Relaxed structures from a DFT study of OH on S's site in free-standing monolayer 1T-PtS2

They can include metastable forms and reference structures, such as a clean host or a free molecule. Learned potentials proposed many of the starting structures, and made any amorphous part.

A slab (HOPt25S49, charge +2, net moment 1 μB), relaxed in r2SCAN+rVV10:
76
Lattice="17.6178 0 0 -8.8089 15.2574 0 0 0 18" pbc="T T F"
S 1.773 1.01 7.413
S 8.801 1.025 7.448
S 12.338 1.026 7.441
S 15.851 1.015 7.403
S -0.001 4.082 7.413
S 3.526 10.162 7.449
S 5.295 13.224 7.441
S 5.278 1.021 7.451
S 3.471 4.039 7.505
S 14.151 4.042 7.514
S 7.038 4.07 7.48
S 10.586 4.071 7.479
S -1.765 7.118 7.472
S 1.76 7.112 7.453
S 5.282 7.112 7.48
S 8.812 7.122 7.493
S 12.348 7.113 7.497
S -3.525 10.17 7.478
S -0.006 10.16 7.453
S 7.057 10.185 7.477
S 10.573 10.187 7.496
S -5.288 13.221 7.472
S -1.774 13.225 7.451
S 1.756 13.221 7.489
S 8.814 13.286 7.511
Pt 0.001 0.02 8.665
Pt 3.521 0.004 8.695
Pt 7.04 0.005 8.699
Pt 10.571 0.009 8.681
Pt 14.1 0.003 8.679
Pt -1.744 3.042 8.666
Pt 1.75 3.044 8.664
Pt 5.273 3.052 8.71
Pt 8.81 3.053 8.711
Pt 12.348 3.051 8.713
Pt -3.51 6.089 8.729
Pt 0.001 6.097 8.697
Pt 3.518 6.092 8.711
Pt 7.042 6.101 8.728
Pt 10.576 6.095 8.746
Pt 1.761 9.146 8.701
Pt -5.275 9.16 8.744
Pt -1.76 9.15 8.717
Pt 5.288 9.155 8.71
Pt 8.805 9.164 8.745
Pt -7.053 12.224 8.726
Pt -3.526 12.209 8.715
Pt -0.012 12.199 8.687
Pt 3.53 12.204 8.68
Pt 7.055 12.221 8.71
O 0 2.034 9.626
S 3.486 2.03 9.944
S 7.041 2.039 9.941
S 10.58 2.036 9.942
S 14.135 2.021 9.938
S 1.739 5.055 9.945
S 3.525 8.13 9.94
S 10.571 8.139 9.948
S 1.764 11.185 9.938
S 5.292 11.198 9.942
S -0.003 14.245 9.938
S 3.532 14.246 9.932
S -3.527 14.25 9.948
S 7.057 14.282 9.938
S -1.728 5.047 9.957
S 5.276 5.081 9.97
S 8.805 5.08 9.976
S 12.344 5.073 9.985
S -3.514 8.123 9.973
S 0.007 8.127 9.951
S 7.041 8.138 9.976
S -5.293 11.205 9.972
S -1.762 11.189 9.958
S 8.804 11.206 9.983
S -7.064 14.288 9.954
H -0.001 2.033 10.597

A slab (HOPt25S49, charge +1), relaxed in r2SCAN+rVV10:
76
Lattice="17.6178 0 0 -8.8089 15.2574 0 0 0 18" pbc="T T F"
S 1.774 1.011 7.409
S 15.845 1.011 7.41
S 0 4.083 7.409
S 5.286 1.015 7.461
S 8.81 1.014 7.47
S 12.333 1.015 7.461
S 3.471 4.039 7.504
S 14.148 4.038 7.504
S 7.035 4.062 7.471
S 10.584 4.062 7.471
S -1.759 7.122 7.461
S 1.76 7.122 7.461
S 5.273 7.113 7.471
S 8.809 7.121 7.468
S 12.346 7.113 7.471
S -3.52 10.174 7.47
S 0.001 10.173 7.478
S 3.521 10.174 7.47
S 7.048 10.187 7.472
S 10.571 10.187 7.471
S -5.283 13.224 7.461
S -1.76 13.223 7.478
S 1.761 13.223 7.478
S 5.284 13.225 7.461
S 8.809 13.285 7.504
Pt 0.001 0.016 8.661
Pt 3.522 0.002 8.695
Pt 7.046 0.002 8.715
Pt 10.573 0.002 8.716
Pt 14.097 0.002 8.696
Pt -1.747 3.044 8.662
Pt 1.748 3.044 8.661
Pt 5.273 3.051 8.711
Pt 8.809 3.051 8.711
Pt 12.346 3.051 8.712
Pt -3.516 6.093 8.712
Pt 0 6.101 8.695
Pt 3.517 6.093 8.712
Pt 7.045 6.102 8.712
Pt 10.574 6.102 8.712
Pt -5.284 9.155 8.711
Pt -1.762 9.153 8.716
Pt 1.763 9.153 8.716
Pt 5.285 9.155 8.711
Pt 8.809 9.158 8.712
Pt -7.052 12.218 8.712
Pt -3.525 12.207 8.716
Pt 0.001 12.206 8.723
Pt 3.526 12.207 8.716
Pt 7.053 12.218 8.712
O 0.001 2.035 9.621
S 3.482 2.03 9.944
S 7.038 2.045 9.95
S 10.581 2.045 9.95
S 14.136 2.03 9.945
S -1.736 5.053 9.945
S 1.737 5.052 9.945
S -3.527 8.125 9.95
S -5.298 11.192 9.95
S -7.063 14.28 9.944
S 7.065 14.28 9.945
S 5.282 5.084 9.963
S 8.809 5.089 9.954
S 12.337 5.084 9.963
S 0.001 8.125 9.958
S 3.528 8.125 9.95
S 7.05 8.136 9.954
S 10.569 8.136 9.954
S -1.766 11.186 9.964
S 1.767 11.186 9.964
S 5.299 11.192 9.95
S 8.809 11.194 9.963
S -3.534 14.247 9.957
S 0 14.247 9.964
S 3.535 14.247 9.958
H 0.003 2.034 10.591

A slab (HOPt25S49, net moment 1 μB), relaxed in r2SCAN+rVV10:
76
Lattice="17.6178 0 0 -8.8089 15.2574 0 0 0 18" pbc="T T F"
S 13.984 4.133 7.332
S 1.81 0.99 7.416
S 5.298 1.014 7.44
S 8.813 1.018 7.432
S 12.347 1.012 7.425
S 7.026 4.076 7.445
S 10.537 4.08 7.41
S -1.75 7.111 7.425
S 8.78 7.137 7.443
S 12.307 7.144 7.41
S -3.522 10.169 7.431
S 0.012 10.163 7.444
S 10.555 10.187 7.445
S -5.276 13.215 7.44
S -1.75 13.217 7.439
S 1.775 13.218 7.444
S 15.899 1.029 7.459
S 0.012 4.027 7.459
S 3.468 4.045 7.496
S 1.767 7.106 7.46
S 5.262 7.117 7.474
S 3.527 10.17 7.463
S 7.038 10.195 7.474
S 5.3 13.227 7.46
S 8.801 13.284 7.496
Pt 12.323 3.066 8.641
Pt 15.817 3.075 8.624
Pt 14.077 6.105 8.641
Pt 0.048 0.009 8.687
Pt 10.582 0.004 8.675
Pt 14.111 0.018 8.684
Pt 1.779 3.006 8.687
Pt 5.279 3.046 8.697
Pt 8.802 3.054 8.676
Pt -0.006 6.08 8.684
Pt 3.51 6.086 8.72
Pt 7.035 6.105 8.701
Pt 10.557 6.112 8.663
Pt -1.759 9.144 8.675
Pt 1.762 9.146 8.7
Pt -5.29 9.16 8.676
Pt 5.281 9.158 8.715
Pt 8.802 9.165 8.701
Pt -7.045 12.215 8.697
Pt -3.512 12.197 8.683
Pt 0.01 12.201 8.686
Pt 3.532 12.211 8.7
Pt 7.056 12.228 8.72
Pt -5.257 15.242 8.689
Pt -1.748 15.253 8.683
O 0.249 1.891 9.735
S 7.05 2.03 9.928
S 10.575 2.042 9.91
S 14.094 2.071 9.887
S 1.731 5.036 9.949
S -1.794 5.069 9.887
S 8.808 5.087 9.923
S 12.32 5.094 9.888
S -3.528 8.131 9.91
S -0.009 8.123 9.929
S 10.57 8.138 9.923
S -5.28 11.189 9.928
S -1.755 11.178 9.925
S 1.766 11.187 9.939
S -3.499 14.227 9.938
S 0.013 14.241 9.926
S 3.532 14.256 9.929
S 7.075 14.292 9.949
S 3.535 2 9.954
S 5.283 5.072 9.957
S 3.519 8.127 9.953
S 7.048 8.137 9.952
S 5.293 11.198 9.953
S 8.821 11.198 9.957
S -7.011 14.248 9.954
H 0.48 1.758 10.668

A slab (HOPt25S49, net moment 1 μB), relaxed in r2SCAN+rVV10:
76
Lattice="17.6178 0 0 -8.8089 15.2574 0 0 0 18" pbc="T T F"
S 10.532 4.081 7.644
S 13.959 4.147 7.552
S 12.303 7.149 7.644
S 1.823 0.982 7.695
S 5.302 1.009 7.695
S 8.817 1.015 7.674
S 12.354 1.008 7.666
S 15.921 1.028 7.734
S 0.023 4.008 7.734
S 7.027 4.077 7.688
S -1.743 7.107 7.666
S 1.77 7.099 7.717
S 5.258 7.115 7.728
S 8.774 7.141 7.685
S -3.517 10.167 7.674
S 0.018 10.16 7.691
S 3.531 10.168 7.715
S 7.039 10.199 7.728
S 10.553 10.186 7.687
S -5.269 13.213 7.695
S -1.744 13.214 7.687
S 1.781 13.214 7.691
S 5.308 13.228 7.717
S 3.459 4.04 7.76
S 8.802 13.295 7.761
Pt 10.587 0.002 8.918
Pt 14.118 0.017 8.938
Pt 5.285 3.042 8.947
Pt 8.804 3.053 8.917
Pt 12.317 3.07 8.872
Pt 15.805 3.082 8.858
Pt -0.002 6.074 8.938
Pt 7.035 6.104 8.948
Pt 10.553 6.114 8.898
Pt 14.071 6.108 8.872
Pt -1.755 9.14 8.918
Pt -5.289 9.159 8.917
Pt 8.802 9.165 8.948
Pt -7.038 12.212 8.947
Pt -3.505 12.193 8.932
Pt 0.016 12.197 8.933
Pt -1.741 15.249 8.932
Pt 0.068 0.01 8.976
Pt 1.788 2.988 8.976
Pt 3.51 6.081 8.98
Pt 1.766 9.142 8.951
Pt 5.283 9.157 8.967
Pt 3.537 12.209 8.951
Pt 7.06 12.23 8.979
Pt -5.245 15.235 8.956
S 10.581 2.043 10.149
S 14.088 2.08 10.126
S -1.804 5.07 10.126
S 12.315 5.097 10.122
S -3.526 8.125 10.149
O 0.502 1.745 10.158
S 3.565 1.998 10.218
S 7.059 2.029 10.174
S 1.732 5.036 10.218
S 5.289 5.068 10.21
S 8.811 5.086 10.164
S -0.008 8.12 10.176
S 3.522 8.126 10.208
S 7.05 8.136 10.203
S 10.572 8.136 10.163
S -5.274 11.182 10.173
S -1.748 11.171 10.172
S 1.77 11.185 10.188
S 5.295 11.197 10.208
S 8.827 11.195 10.209
S -6.994 14.223 10.218
S -3.483 14.217 10.193
S 0.023 14.238 10.172
S 3.535 14.257 10.176
S 7.076 14.292 10.217
H -0.303 2.21 10.448

A slab (HOPt25S49, net moment 1 μB), relaxed in r2SCAN+rVV10:
76
Lattice="17.6178 0 0 -8.8089 15.2574 0 0 0 18" pbc="T T F"
S 1.763 1.017 7.418
S 5.284 1.019 7.438
S 8.81 1.019 7.442
S 12.336 1.018 7.439
S 15.856 1.018 7.419
S 0 4.065 7.422
S 3.516 4.066 7.445
S 7.049 4.07 7.444
S 10.57 4.07 7.443
S 14.102 4.066 7.444
S -1.76 7.118 7.44
S 1.762 7.118 7.44
S 5.285 7.123 7.446
S 8.809 7.122 7.449
S 12.333 7.123 7.444
S -3.524 10.172 7.442
S 0.001 10.171 7.443
S 3.525 10.172 7.444
S 7.047 10.174 7.447
S 10.572 10.174 7.446
S -5.287 13.225 7.439
S -1.762 13.224 7.441
S 1.764 13.224 7.443
S 5.288 13.225 7.441
S 8.809 13.241 7.451
Pt 1.773 3.056 8.644
Pt 15.845 3.057 8.645
Pt 8.81 15.25 8.645
Pt 3.521 0.003 8.678
Pt 7.046 0.002 8.685
Pt 10.573 0.002 8.686
Pt 14.098 0.003 8.679
Pt 5.275 3.052 8.686
Pt 8.809 3.052 8.69
Pt 12.344 3.052 8.686
Pt -3.517 6.095 8.687
Pt 0 6.097 8.679
Pt 3.518 6.094 8.688
Pt 7.045 6.103 8.692
Pt 10.574 6.103 8.691
Pt -5.284 9.156 8.69
Pt -1.761 9.152 8.686
Pt 1.762 9.152 8.687
Pt 5.285 9.156 8.693
Pt 8.809 9.159 8.693
Pt -7.051 12.217 8.688
Pt -3.525 12.208 8.685
Pt 0.001 12.206 8.686
Pt 3.526 12.208 8.687
Pt 7.053 12.217 8.69
O 0.001 2.022 9.609
S 3.5 2.031 9.926
S 7.043 2.037 9.929
S 10.576 2.037 9.929
S 14.119 2.032 9.927
S -1.747 5.064 9.926
S 1.747 5.064 9.926
S 5.281 5.083 9.935
S 8.81 5.087 9.935
S 12.338 5.084 9.934
S -3.522 8.133 9.93
S 0 8.133 9.93
S 3.523 8.133 9.931
S 7.048 8.138 9.937
S 10.572 8.138 9.936
S -5.288 11.193 9.93
S -1.762 11.189 9.93
S 1.763 11.189 9.931
S 5.29 11.193 9.932
S 8.81 11.196 9.938
S -3.526 14.243 9.929
S 0 14.242 9.929
S 3.527 14.244 9.931
S -7.056 14.267 9.927
S 7.058 14.267 9.928
H 0.001 2.01 10.582

A slab (HOPt25S49, charge +1), relaxed in HSE06:
76
Lattice="17.6268 0 0 -8.8134 15.2653 0 0 0 18" pbc="T T F"
S 1.777 1.01 7.427
S 15.852 1.01 7.426
S 0.001 4.086 7.427
S 5.289 1.015 7.477
S 8.814 1.013 7.484
S 12.339 1.015 7.476
S 3.468 4.037 7.519
S 14.159 4.038 7.518
S 7.038 4.063 7.484
S 10.59 4.063 7.484
S -1.76 7.125 7.476
S 1.76 7.125 7.477
S 5.275 7.117 7.484
S 8.813 7.124 7.48
S 12.352 7.117 7.484
S -3.521 10.179 7.485
S 0 10.178 7.494
S 3.522 10.179 7.485
S 7.051 10.192 7.485
S 10.576 10.192 7.485
S -5.285 13.231 7.477
S -1.761 13.229 7.494
S 1.762 13.229 7.493
S 5.286 13.231 7.476
S 8.814 13.296 7.518
Pt 0.001 0.018 8.663
Pt 3.524 0.001 8.692
Pt 7.05 0.001 8.71
Pt 10.578 0.001 8.71
Pt 14.104 0.001 8.69
Pt -1.747 3.044 8.662
Pt 1.747 3.044 8.663
Pt 5.276 3.052 8.706
Pt 8.814 3.053 8.703
Pt 12.351 3.052 8.705
Pt -3.518 6.096 8.705
Pt 0 6.104 8.691
Pt 3.518 6.096 8.705
Pt 7.048 6.105 8.704
Pt 10.579 6.105 8.703
Pt -5.287 9.16 8.704
Pt -1.763 9.157 8.71
Pt 1.763 9.157 8.71
Pt 5.288 9.16 8.704
Pt 8.814 9.163 8.704
Pt -7.055 12.224 8.706
Pt -3.527 12.213 8.711
Pt 0 12.212 8.718
Pt 3.527 12.213 8.71
Pt 7.056 12.224 8.705
O -0.001 2.035 9.609
S 3.487 2.032 9.92
S 7.042 2.047 9.922
S 10.586 2.047 9.922
S 14.141 2.032 9.918
S -1.74 5.056 9.918
S 1.74 5.056 9.919
S 5.285 5.087 9.935
S 8.814 5.092 9.925
S 12.342 5.087 9.934
S -3.53 8.128 9.922
S 0 8.13 9.932
S 3.531 8.128 9.922
S 7.054 8.14 9.925
S 10.573 8.14 9.925
S -5.302 11.197 9.923
S -1.767 11.191 9.938
S 1.768 11.192 9.938
S 5.303 11.197 9.922
S 8.814 11.198 9.935
S -7.067 14.283 9.919
S -3.534 14.253 9.933
S 0.001 14.254 9.938
S 3.536 14.254 9.932
S 7.068 14.284 9.918
H -0.002 2.034 10.574

A slab (HOPt25S49, net moment 1 μB), relaxed in HSE06:
76
Lattice="17.6268 0 0 -8.8134 15.2653 0 0 0 18" pbc="T T F"
S 13.955 4.155 7.325
S 1.808 0.991 7.44
S 8.807 1.023 7.445
S 12.343 1.017 7.439
S 10.526 4.09 7.419
S -1.76 7.12 7.438
S 12.297 7.157 7.419
S -3.534 10.179 7.445
S 5.291 1.019 7.458
S 15.905 1.027 7.485
S 0.012 4.03 7.484
S 3.453 4.049 7.521
S 7.015 4.084 7.46
S 1.759 7.114 7.482
S 5.249 7.127 7.496
S 8.767 7.15 7.457
S 0.005 10.173 7.461
S 3.519 10.18 7.484
S 7.029 10.209 7.496
S 10.546 10.201 7.461
S -5.288 13.226 7.458
S -1.759 13.228 7.455
S 1.768 13.228 7.461
S 5.294 13.237 7.483
S 8.796 13.303 7.521
Pt 12.31 3.077 8.627
Pt 15.812 3.083 8.614
Pt 14.066 6.119 8.627
Pt 0.048 0.016 8.703
Pt 7.056 -0.001 8.678
Pt 10.577 0.009 8.668
Pt 14.109 0.025 8.682
Pt 1.772 3.003 8.703
Pt 5.274 3.051 8.695
Pt 8.795 3.061 8.668
Pt -0.018 6.087 8.682
Pt 3.499 6.093 8.723
Pt 7.026 6.114 8.698
Pt 10.547 6.123 8.652
Pt -1.77 9.153 8.668
Pt 1.753 9.155 8.7
Pt 5.272 9.168 8.716
Pt 8.794 9.176 8.698
Pt 12.322 9.171 8.668
Pt -7.056 12.225 8.695
Pt -3.522 12.207 8.678
Pt 0.001 12.211 8.682
Pt 3.524 12.222 8.7
Pt 7.049 12.241 8.723
Pt -5.264 15.251 8.69
O 0.289 1.869 9.752
S 3.539 2.002 9.936
S 7.044 2.036 9.902
S 10.567 2.049 9.882
S 14.081 2.086 9.852
S 1.721 5.044 9.932
S -1.817 5.08 9.852
S 5.278 5.078 9.937
S 8.802 5.095 9.895
S 12.311 5.104 9.853
S -3.542 8.142 9.882
S -0.022 8.132 9.905
S 3.51 8.136 9.934
S 7.042 8.146 9.93
S 10.565 8.148 9.895
S -5.292 11.199 9.902
S -1.765 11.187 9.9
S 1.756 11.198 9.917
S 5.285 11.21 9.934
S 8.817 11.208 9.937
S -3.505 14.235 9.915
S -7.016 14.252 9.936
S 0.005 14.253 9.9
S 3.522 14.271 9.905
S 7.069 14.305 9.932
H 0.529 1.73 10.675

A slab (HOPt25S49, charge -1), relaxed in r2SCAN+rVV10:
76
Lattice="17.6178 0 0 -8.8089 15.2574 0 0 0 18" pbc="T T F"
S 13.797 4.241 7.588
S 12.36 1.006 7.835
S 10.498 4.089 7.805
S -1.738 7.103 7.835
S 12.279 7.173 7.805
S 1.848 0.968 7.874
S 5.314 1.009 7.878
S 8.819 1.018 7.851
S 15.945 1.04 7.94
S 0.025 3.981 7.941
S 3.474 4.042 7.946
S 7.024 4.085 7.873
S 1.779 7.091 7.907
S 5.257 7.118 7.927
S 8.758 7.15 7.872
S -3.519 10.163 7.851
S 0.029 10.153 7.864
S 3.539 10.164 7.907
S 7.035 10.198 7.927
S 10.546 10.184 7.874
S -5.264 13.203 7.878
S -1.735 13.208 7.858
S 1.793 13.208 7.864
S 5.32 13.224 7.907
S 8.808 13.281 7.947
Pt 12.307 3.076 9.02
Pt 14.061 6.114 9.02
Pt 10.595 0.003 9.088
Pt 14.128 0.03 9.116
Pt 5.292 3.035 9.138
Pt 8.799 3.053 9.098
Pt 15.799 3.085 9.053
Pt -0.008 6.06 9.116
Pt 7.032 6.104 9.143
Pt 10.547 6.117 9.064
Pt -1.752 9.133 9.088
Pt 1.768 9.136 9.135
Pt -5.291 9.163 9.098
Pt 8.801 9.168 9.143
Pt -7.029 12.209 9.139
Pt -3.495 12.186 9.11
Pt 0.024 12.193 9.106
Pt 3.543 12.211 9.135
Pt -5.227 15.224 9.14
Pt -1.73 15.244 9.11
Pt 0.095 0.006 9.157
Pt 1.805 2.967 9.157
Pt 3.509 6.074 9.176
Pt 5.283 9.157 9.168
Pt 7.066 12.234 9.176
O 0.495 1.751 10.312
S 10.579 2.036 10.326
S 14.07 2.11 10.268
H -0.375 2.253 10.28
S -1.838 5.07 10.268
S 8.815 5.082 10.344
S 12.315 5.097 10.258
S -3.52 8.13 10.326
S 10.577 8.135 10.344
S -1.738 11.167 10.346
S 0.032 14.231 10.346
S 3.579 1.976 10.412
S 7.062 2.011 10.368
S 1.728 5.017 10.398
S 5.29 5.058 10.405
S -0.012 8.114 10.35
S 3.517 8.124 10.405
S 7.051 8.135 10.403
S -5.257 11.189 10.368
S 1.772 11.184 10.368
S 5.294 11.202 10.405
S 8.836 11.199 10.405
S -6.968 14.222 10.412
S -3.464 14.207 10.377
S 3.539 14.264 10.35
S 7.09 14.306 10.399

A slab (HOPt25S49, charge -1, net moment 2 μB), relaxed in r2SCAN+rVV10:
76
Lattice="17.6178 0 0 -8.8089 15.2574 0 0 0 18" pbc="T T F"
S 13.951 4.152 7.494
S 1.796 0.998 7.641
S 5.293 1.009 7.627
S 8.812 1.02 7.609
S 12.347 1.015 7.598
S 3.503 4.047 7.65
S 7.037 4.079 7.614
S 10.536 4.084 7.582
S -1.752 7.11 7.598
S 1.77 7.099 7.645
S 5.279 7.129 7.643
S 8.779 7.138 7.619
S 12.302 7.143 7.582
S -3.524 10.169 7.609
S 0.011 10.163 7.614
S 3.53 10.169 7.637
S 7.037 10.174 7.643
S 10.558 10.176 7.614
S -5.274 13.222 7.627
S -1.754 13.219 7.613
S 1.776 13.219 7.614
S 5.308 13.228 7.645
S 15.916 1.018 7.662
S 0.029 4.017 7.661
S 8.818 13.253 7.65
Pt 10.583 0.003 8.849
Pt 12.317 3.07 8.816
Pt 15.828 3.069 8.791
Pt 10.557 6.112 8.839
Pt 14.071 6.108 8.815
Pt -1.757 9.143 8.849
Pt 14.113 0.015 8.866
Pt 1.797 3.023 8.901
Pt 5.286 3.044 8.874
Pt 8.806 3.053 8.854
Pt -0.003 6.08 8.866
Pt 3.506 6.077 8.9
Pt 7.035 6.104 8.876
Pt 1.765 9.145 8.873
Pt -5.287 9.157 8.854
Pt 5.282 9.157 8.891
Pt 8.803 9.166 8.876
Pt -7.04 12.21 8.874
Pt -3.512 12.198 8.863
Pt 0.011 12.2 8.858
Pt 3.534 12.209 8.873
Pt 7.062 12.235 8.9
Pt -8.766 15.242 8.901
Pt -5.262 15.244 8.89
Pt -1.748 15.252 8.863
O 0.492 1.749 10.098
S 3.561 2.013 10.143
S 7.052 2.027 10.111
S 10.583 2.036 10.09
S 14.102 2.074 10.057
S -1.791 5.06 10.057
S 5.283 5.072 10.127
S 8.81 5.085 10.1
S 12.32 5.094 10.07
S -3.519 8.127 10.09
S -0.008 8.128 10.104
S 3.52 8.141 10.135
S 7.047 8.138 10.128
S 10.572 8.138 10.1
S -5.276 11.189 10.111
S -1.75 11.176 10.1
S 1.767 11.186 10.112
S 5.28 11.191 10.135
S 8.82 11.199 10.127
S -7.009 14.219 10.143
S -3.491 14.222 10.123
S 0.018 14.237 10.1
S 3.529 14.253 10.104
S 1.722 5.05 10.153
S 7.059 14.294 10.154
H -0.272 2.19 10.506

A slab (HOPt25S49, charge -2, net moment 1 μB), relaxed in r2SCAN+rVV10:
76
Lattice="17.6178 0 0 -8.8089 15.2574 0 0 0 18" pbc="T T F"
S 13.771 4.256 7.572
S 12.361 1.006 7.838
S 10.499 4.09 7.809
S -1.737 7.102 7.838
S 12.279 7.173 7.808
S -1.749 13.217 7.848
S 1.84 0.972 7.883
S 5.314 0.998 7.877
S 8.819 1.019 7.857
S 3.489 4.023 7.925
S 7.03 4.087 7.874
S 1.785 7.084 7.927
S 5.265 7.126 7.936
S 8.758 7.15 7.878
S -3.519 10.163 7.857
S 0.029 10.151 7.869
S 3.538 10.164 7.918
S 7.032 10.187 7.936
S 10.547 10.179 7.874
S -5.254 13.209 7.878
S 1.795 13.209 7.869
S 5.329 13.222 7.927
S 8.832 13.277 7.924
S 15.948 1.035 7.957
S 0.031 3.982 7.957
Pt 12.306 3.078 9.021
Pt 14.059 6.114 9.021
Pt 10.596 0.002 9.094
Pt 14.128 0.03 9.128
Pt 5.295 3.039 9.139
Pt 8.799 3.053 9.103
Pt 15.815 3.076 9.074
Pt -0.008 6.06 9.128
Pt 7.031 6.102 9.15
Pt 10.548 6.117 9.069
Pt -1.751 9.133 9.094
Pt 1.768 9.138 9.145
Pt -5.291 9.163 9.103
Pt 8.802 9.17 9.15
Pt -7.031 12.205 9.139
Pt -3.492 12.187 9.114
Pt 0.024 12.193 9.11
Pt 3.542 12.21 9.145
Pt -5.23 15.226 9.144
Pt -1.729 15.24 9.114
Pt 1.813 2.98 9.167
Pt 3.506 6.059 9.188
Pt 5.281 9.158 9.181
Pt 7.077 12.243 9.188
Pt -8.721 15.249 9.167
O 0.511 1.739 10.343
S 10.585 2.035 10.333
S 14.071 2.114 10.273
H -0.354 2.239 10.327
S -1.841 5.067 10.273
S 8.816 5.08 10.349
S 12.317 5.095 10.264
S -3.516 8.126 10.333
S 10.58 8.135 10.349
S 3.586 1.982 10.412
S 7.059 2.007 10.377
S 1.712 5.012 10.424
S 5.288 5.059 10.41
S -0.013 8.117 10.36
S 7.051 8.136 10.411
S 3.516 8.151 10.427
S -5.255 11.193 10.377
S -1.736 11.166 10.35
S 1.785 11.176 10.386
S 5.27 11.189 10.428
S 8.834 11.2 10.409
S -6.969 14.213 10.412
S -3.462 14.205 10.378
S 0.033 14.231 10.35
S 3.536 14.263 10.36
S 7.087 14.321 10.424

A slab (HOPt25S49, charge -2, net moment 3 μB), relaxed in r2SCAN+rVV10:
76
Lattice="17.6178 0 0 -8.8089 15.2574 0 0 0 18" pbc="T T F"
S 13.948 4.153 7.525
S 8.814 1.017 7.641
S 12.351 1.011 7.632
S 10.535 4.083 7.607
S -1.746 7.109 7.63
S 8.764 7.147 7.644
S 12.303 7.146 7.606
S -3.52 10.169 7.64
S -1.79 13.24 7.622
S 1.8 0.994 7.676
S 5.295 0.988 7.651
S 15.916 1.019 7.696
S 0.029 4.017 7.694
S 3.498 4.051 7.684
S 7.034 4.08 7.651
S 1.769 7.108 7.676
S 5.284 7.128 7.684
S 0.017 10.158 7.653
S 3.527 10.171 7.687
S 7.04 10.171 7.684
S 10.555 10.179 7.651
S -5.254 13.231 7.65
S 1.782 13.216 7.653
S 5.301 13.224 7.678
S 8.812 13.26 7.687
Pt 12.313 3.072 8.845
Pt 15.825 3.071 8.823
Pt 14.067 6.111 8.844
Pt 10.586 0.002 8.884
Pt 14.117 0.01 8.903
Pt 1.796 3.016 8.935
Pt 5.283 3.054 8.91
Pt 8.807 3.052 8.884
Pt 0.003 6.08 8.901
Pt 3.511 6.069 8.94
Pt 7.034 6.103 8.915
Pt 10.561 6.11 8.866
Pt -1.755 9.142 8.883
Pt 1.763 9.149 8.918
Pt -5.286 9.157 8.884
Pt 5.286 9.155 8.936
Pt 8.804 9.167 8.915
Pt -7.049 12.207 8.91
Pt -3.509 12.198 8.894
Pt 0.021 12.195 8.895
Pt 3.529 12.209 8.919
Pt 7.07 12.234 8.941
Pt -8.76 15.246 8.937
Pt -5.257 15.242 8.924
Pt -1.747 15.25 8.894
O 0.489 1.743 10.146
S 7.057 2.025 10.143
S 10.583 2.042 10.123
S 14.104 2.075 10.091
S -1.791 5.06 10.09
S 8.817 5.084 10.129
S 12.326 5.091 10.108
S -3.523 8.124 10.122
S -0.007 8.125 10.142
S 10.577 8.133 10.129
S -5.27 11.185 10.143
S -1.751 11.177 10.13
S 0.016 14.239 10.13
S 3.531 14.254 10.143
S 3.565 2.013 10.174
S 1.723 5.043 10.188
S 5.294 5.094 10.19
S 3.526 8.132 10.177
S 7.048 8.138 10.177
S 1.803 11.165 10.186
S 5.291 11.191 10.178
S 8.807 11.178 10.19
S -7.006 14.215 10.175
S -3.488 14.22 10.155
S 7.066 14.297 10.191
H -0.306 2.197 10.475

A slab (HOPt25S49, charge +1), relaxed in HSE06:
76
Lattice="17.6268 0 0 -8.8134 15.2653 0 0 0 18" pbc="T T F"
S 1.789 1.003 7.426
S 15.864 1.003 7.426
S 0.013 4.079 7.426
S 5.302 1.008 7.477
S 8.827 1.006 7.485
S 12.352 1.007 7.476
S 3.482 4.03 7.519
S 14.172 4.03 7.517
S 7.051 4.056 7.485
S 10.602 4.055 7.484
S -1.747 7.118 7.476
S 1.774 7.118 7.477
S 5.288 7.109 7.486
S 8.826 7.116 7.481
S 12.365 7.109 7.484
S -3.508 10.172 7.484
S 0.013 10.171 7.494
S 3.535 10.172 7.486
S 7.064 10.184 7.486
S 10.589 10.184 7.485
S -5.273 13.223 7.477
S -1.749 13.222 7.494
S 1.775 13.222 7.494
S 5.298 13.223 7.477
S 8.827 13.288 7.519
Pt 0.013 0.01 8.663
Pt -1.734 3.036 8.662
Pt 1.76 3.037 8.663
Pt 5.289 3.044 8.706
Pt 8.827 3.045 8.704
Pt 12.365 3.044 8.704
Pt -3.504 6.089 8.704
Pt 0.013 6.097 8.691
Pt 3.531 6.089 8.706
Pt 7.061 6.097 8.705
Pt 10.592 6.097 8.704
Pt -1.75 9.15 8.71
Pt -5.274 9.152 8.704
Pt 1.776 9.15 8.711
Pt 5.301 9.152 8.705
Pt 8.827 9.155 8.705
Pt -7.042 12.216 8.706
Pt -3.514 12.205 8.71
Pt 0.013 12.205 8.719
Pt 3.54 12.205 8.711
Pt 7.069 12.216 8.706
Pt -5.277 15.259 8.691
Pt -1.751 15.259 8.71
Pt 1.777 15.259 8.71
Pt 5.303 15.259 8.691
O 0.014 2.028 9.609
S 3.499 2.024 9.918
S 7.055 2.039 9.922
S 10.599 2.039 9.922
S 14.154 2.025 9.919
S -1.727 5.049 9.919
S 1.753 5.048 9.919
S 5.298 5.079 9.936
S 8.827 5.084 9.925
S 12.356 5.079 9.934
S -3.517 8.12 9.922
S 0.013 8.122 9.932
S 3.543 8.12 9.924
S 7.067 8.132 9.926
S 10.587 8.132 9.925
S -5.289 11.189 9.922
S -1.755 11.184 9.938
S 1.781 11.184 9.939
S 5.315 11.19 9.924
S 8.827 11.191 9.936
S -3.522 14.246 9.932
S 0.013 14.246 9.938
S 3.548 14.246 9.932
S -7.054 14.276 9.918
S 7.081 14.276 9.919
H 0.017 2.026 10.574
